Relaxed crystal structures

YSnVS5 (P4/nmm), relaxed in r2SCAN+rVV10:
{"group": "P4/nmm", "origin": 2, "cell": {"a": 4.584, "c": 16.274}, "sites": [["Y", "2c", 0.25, 0.25, 0.4093], ["Sn", "2c", 0.25, 0.25, 0.7677], ["V", "2a", 0.75, 0.25, 0], ["S", "2b", 0.75, 0.25, 0.5], ["S", "2c", 0.25, 0.25, 0.0829], ["S", "2c", 0.25, 0.25, 0.9197], ["S", "4f", 0.75, 0.25, 0.2947]]}

YSnVS5 (C2/m), relaxed in r2SCAN+rVV10:
{"group": "C2/m", "cell": {"a": 11.869, "b": 3.636, "c": 15.05, "beta": 92.05}, "sites": [["Y", "4i", 0.4809, 0, 0.2246], ["V", "4i", 0.7116, 0, 0.0817], ["Sn", "4i", 0.7243, 0, 0.3922], ["S", "4i", 0.8074, 0, 0.2406], ["S", "4i", 0.0842, 0, 0.1217], ["S", "4i", 0.3454, 0, 0.0649], ["S", "4i", 0.0737, 0, 0.3566], ["S", "4i", 0.3581, 0, 0.4479]]}

YSnVS5 (Pbam), relaxed in r2SCAN+rVV10:
{"group": "Pbam", "cell": {"a": 9.017, "b": 10.473, "c": 7.128}, "sites": [["Y", "4g", 0.1126, 0.1803, 0], ["V", "4f", 0, 0.5, 0.2232], ["Sn", "4h", 0.3769, 0.3463, 0.5], ["S", "4e", 0, 0, 0.2658], ["S", "4g", 0.1794, 0.4382, 0], ["S", "4h", 0.1219, 0.4067, 0.5], ["S", "8i", 0.3727, 0.2041, 0.2203]]}

YSnVS5 (P21/m), relaxed in r2SCAN+rVV10:
{"group": "P2_1/m", "cell": {"a": 12.093, "b": 3.674, "c": 22.615, "beta": 87.1}, "sites": [["Y", "2e", 0.2447, 0.25, 0.0529], ["Y", "2e", 0.5685, 0.25, 0.091], ["Y", "2e", 0.9142, 0.25, 0.0918], ["S", "2e", 0.0824, 0.75, 0.0407], ["S", "2e", 0.4111, 0.75, 0.0419], ["S", "2e", 0.7418, 0.75, 0.0657], ["S", "2e", 0.2279, 0.25, 0.1714], ["S", "2e", 0.7313, 0.25, 0.1846], ["S", "2e", 0.9735, 0.75, 0.1761], ["S", "2e", 0.4887, 0.75, 0.1772], ["V", "2e", 0.376, 0.25, 0.2352], ["V", "2e", 0.8971, 0.25, 0.2482], ["V", "2e", 0.1615, 0.75, 0.237], ["Sn", "2e", 0.6423, 0.75, 0.2549], ["S", "2e", 0.5319, 0.25, 0.3044], ["S", "2e", 0.0687, 0.25, 0.2882], ["S", "2e", 0.3055, 0.75, 0.2958], ["S", "2e", 0.82, 0.75, 0.3053], ["Sn", "2e", 0.3748, 0.25, 0.4998], ["Sn", "2e", 0.8752, 0.25, 0.4999], ["S", "2e", 0.2133, 0.25, 0.4338], ["S", "2e", 0.7132, 0.25, 0.434], ["S", "2e", 0.9643, 0.75, 0.4338], ["S", "2e", 0.4633, 0.75, 0.4342]]}

YSnVS5 (P21), relaxed in r2SCAN+rVV10:
{"group": "P2_1", "cell": {"a": 5.859, "b": 10.699, "c": 22.592, "beta": 84.97}, "sites": [["Y", "2a", 0.2539, -0.0002, 0.0831], ["Y", "2a", 0.1849, 0.5, 0.0772], ["Y", "2a", 0.7161, 0.253, 0.0752], ["Y", "2a", 0.7184, 0.7473, 0.0753], ["S", "2a", 0.7405, 0, 0.049], ["S", "2a", 0.7327, 0.5001, 0.0426], ["S", "2a", 0.2338, 0.2505, 0.0473], ["S", "2a", 0.2341, 0.7495, 0.0474], ["S", "2a", 0.9491, -0.0007, 0.1827], ["S", "2a", 0.9387, 0.3371, 0.1705], ["S", "2a", 0.9399, 0.6615, 0.1707], ["S", "2a", 0.4403, 0.1616, 0.1701], ["S", "2a", 0.4281, 0.4984, 0.1734], ["S", "2a", 0.4419, 0.8365, 0.1703], ["Sn", "2a", 0.2145, -0.0003, 0.2646], ["Sn", "2a", 0.7525, 0.499, 0.2446], ["V", "2a", 0.2544, 0.3231, 0.2345], ["V", "2a", 0.2583, 0.6744, 0.2345], ["V", "2a", 0.7328, 0.1743, 0.2354], ["V", "2a", 0.7344, 0.8248, 0.2359], ["S", "2a", 0.5862, -0.0002, 0.2994], ["S", "2a", 0.5492, 0.3239, 0.2987], ["S", "2a", 0.5534, 0.6744, 0.299], ["S", "2a", 0.0373, 0.1908, 0.3028], ["S", "2a", 0.0992, 0.4994, 0.2954], ["S", "2a", 0.043, 0.8074, 0.3027], ["Sn", "2a", 0.0021, 0.2835, 0.4979], ["Sn", "2a", 0.499, 0.5334, 0.5001], ["S", "2a", 0.2762, 0.1571, 0.4343], ["S", "2a", 0.2671, 0.6595, 0.4371], ["S", "2a", 0.7727, 0.4113, 0.4349], ["S", "2a", 0.7708, 0.9058, 0.4364]]}

YSnVS5 (P21/m), relaxed in r2SCAN+rVV10:
{"group": "P2_1/m", "cell": {"a": 23.889, "b": 3.682, "c": 11.245, "beta": 88.48}, "sites": [["Y", "2e", 0.8262, 0.25, 0.8432], ["Y", "2e", 0.6752, 0.25, 0.7748], ["Y", "2e", 0.7419, 0.75, 0.1556], ["S", "2e", 0.7475, 0.75, 0.8725], ["S", "2e", 0.8283, 0.25, 0.0912], ["S", "2e", 0.6699, 0.25, 0.0657], ["S", "2e", 0.9068, 0.75, 0.8653], ["S", "2e", 0.5941, 0.75, 0.8437], ["Sn", "2e", 0.9317, 0.25, 1.0267], ["Sn", "2e", 0.5689, 0.25, 1.0041], ["S", "2e", 0.9782, 0.75, 0.135], ["S", "2e", 0.5255, 0.75, 0.1265], ["Sn", "2e", 0.9319, 0.25, 0.4918], ["V", "2e", 0.7969, 0.75, 0.4743], ["V", "2e", 0.667, 0.25, 0.4642], ["V", "2e", 0.5589, 0.75, 0.4807], ["S", "2e", 0.8871, 0.75, 0.3685], ["S", "2e", 0.7572, 0.25, 0.3473], ["S", "2e", 0.6366, 0.75, 0.3439], ["S", "2e", 0.5175, 0.25, 0.38], ["S", "2e", 0.9745, 0.75, 0.6232], ["S", "2e", 0.834, 0.25, 0.6005], ["S", "2e", 0.7097, 0.75, 0.592], ["S", "2e", 0.5946, 0.25, 0.6004]]}

YSnVS5 (C2/m), relaxed in r2SCAN+rVV10:
{"group": "C2/m", "cell": {"a": 12.395, "b": 3.703, "c": 15.952, "beta": 99.72}, "sites": [["Y", "4i", 0.1751, 0, 0.3962], ["V", "4i", 0.8954, 0, 0.2963], ["Sn", "4i", 0.2989, 0, 0.0972], ["S", "4i", 0.6545, 0, 0.0529], ["S", "4i", 0.2653, 0, 0.2521], ["S", "4i", 0.8339, 0, 0.4356], ["S", "4i", 0.934, 0, 0.1531], ["S", "4i", 0.5241, 0, 0.3403]]}

YVS3 (C2/m), relaxed in r2SCAN+rVV10:
{"group": "C2/m", "cell": {"a": 12.31, "b": 3.717, "c": 10.133, "beta": 114.34}, "sites": [["Y", "4i", 0.1308, 0, 0.328], ["V", "4i", 0.8123, 0, 0.1411], ["S", "4i", 0.1682, 0, 0.0755], ["S", "4i", 0.8024, 0, 0.3844], ["S", "4i", 0.4594, 0, 0.2396]]}

YSnVS5 (Pm), relaxed in r2SCAN+rVV10:
{"group": "Pm", "cell": {"a": 12.095, "b": 3.664, "c": 22.553, "beta": 87.06}, "sites": [["Y", "1a", 0.2427, 0, 0.055], ["Y", "1a", 0.5704, 0, 0.0862], ["Y", "1a", 0.9102, 0, 0.0888], ["S", "1b", 0.0792, 0.5, 0.0467], ["S", "1b", 0.4095, 0.5, 0.0443], ["S", "1b", 0.7429, 0.5, 0.0628], ["Y", "1b", 0.7556, 0.5, 0.9434], ["Y", "1b", 0.4299, 0.5, 0.9084], ["Y", "1b", 0.086, 0.5, 0.9077], ["S", "1a", 0.9185, 0, 0.9587], ["S", "1a", 0.5887, 0, 0.9572], ["S", "1a", 0.2552, 0, 0.937], ["Sn", "1b", 0.1276, 0.5, 0.2438], ["Sn", "1a", 0.3978, 0, 0.2497], ["V", "1b", 0.6618, 0.5, 0.2467], ["V", "1a", 0.8618, 0, 0.2485], ["S", "1a", 0.2287, 0, 0.1767], ["S", "1a", 0.7262, 0, 0.1813], ["S", "1b", 0.9555, 0.5, 0.181], ["S", "1b", 0.5032, 0.5, 0.1783], ["S", "1a", 0.5707, 0, 0.3019], ["S", "1a", 0.0328, 0, 0.3023], ["S", "1b", 0.2946, 0.5, 0.3082], ["S", "1b", 0.8018, 0.5, 0.3108], ["V", "1a", 0.8362, 0, 0.761], ["V", "1b", 0.6096, 0.5, 0.7619], ["V", "1a", 0.339, 0, 0.752], ["V", "1b", 0.118, 0.5, 0.7541], ["S", "1b", 0.7623, 0.5, 0.8256], ["S", "1b", 0.267, 0.5, 0.8166], ["S", "1a", 0.0278, 0, 0.8232], ["S", "1a", 0.4989, 0, 0.8228], ["S", "1b", 0.4412, 0.5, 0.7074], ["S", "1b", 0.9364, 0.5, 0.7145], ["S", "1a", 0.6862, 0, 0.704], ["S", "1a", 0.1876, 0, 0.695], ["Sn", "1a", 0.3683, 0, 0.5053], ["Sn", "1a", 0.8675, 0, 0.5073], ["Sn", "1b", 0.6179, 0.5, 0.5067], ["Sn", "1b", 0.1174, 0.5, 0.5077], ["S", "1a", 0.2049, 0, 0.4405], ["S", "1a", 0.7069, 0, 0.4404], ["S", "1b", 0.9569, 0.5, 0.4409], ["S", "1b", 0.4573, 0.5, 0.4391], ["S", "1b", 0.779, 0.5, 0.5733], ["S", "1b", 0.2809, 0.5, 0.5719], ["S", "1a", 0.0283, 0, 0.5737], ["S", "1a", 0.5287, 0, 0.5724]]}

YSnVS5 (P21/m), relaxed in r2SCAN+rVV10:
{"group": "P2_1/m", "cell": {"a": 6.387, "b": 7.043, "c": 15.235, "beta": 93.28}, "sites": [["Y", "2e", 0.0333, 0.25, 0.417], ["Y", "2e", 0.5576, 0.25, 0.5816], ["Sn", "2e", 0.0191, 0.25, 0.1694], ["Sn", "2e", 0.9667, 0.25, 0.8127], ["V", "4f", 0.4662, 0.001, 0.8118], ["S", "2e", 0.2987, 0.25, 0.7233], ["S", "2e", 0.3682, 0.25, 0.1033], ["S", "2e", 0.6387, 0.25, 0.8961], ["S", "2e", 0.7202, 0.25, 0.275], ["S", "4f", 0.1697, 0.0107, 0.9078], ["S", "4f", 0.2266, 0.4988, 0.2881], ["S", "4f", 0.2524, 0.0009, 0.5241]]}
